Relaxed crystal structures

Ca5Ga2N4 (Cmce), relaxed in r2SCAN:
{"group": "Cmce", "cell": {"a": 4.845, "b": 11.107, "c": 14.264}, "sites": [["Ca", "4a", 0, 0, 0], ["Ca", "8f", 0, 0.1157, 0.3267], ["Ca", "8f", 0, 0.2283, 0.5802], ["Ga", "8f", 0, 0.0929, 0.808], ["N", "8f", 0, 0.0794, 0.1572], ["N", "8f", 0, 0.1943, 0.9191]]}

V3Ga2N (P4132), relaxed in r2SCAN:
{"group": "P4_132", "cell": {"a": 6.557}, "sites": [["V", "12d", 0.125, 0.2071, 0.4571], ["Ga", "8c", 0.0691, 0.0691, 0.0691], ["N", "4a", 0.375, 0.375, 0.375]]}

Hf4GaN2 (Cmcm), relaxed in r2SCAN:
{"group": "Cmcm", "cell": {"a": 3.334, "b": 11.041, "c": 11.367}, "sites": [["Hf", "4a", 0, 0, 0], ["Hf", "4c", 0, 0.4208, 0.25], ["Hf", "8f", 0, 0.2626, 0.6069], ["Ga", "4c", 0, 0.108, 0.25], ["N", "8f", 0, 0.3668, 0.0617]]}

Hf3GaN (Cmcm), relaxed in r2SCAN:
{"group": "Cmcm", "cell": {"a": 3.338, "b": 11.237, "c": 8.704}, "sites": [["Hf", "4c", 0, 0.0494, 0.25], ["Hf", "8f", 0, 0.3712, 0.0474], ["Ga", "4c", 0, 0.7465, 0.25], ["N", "4a", 0, 0, 0]]}
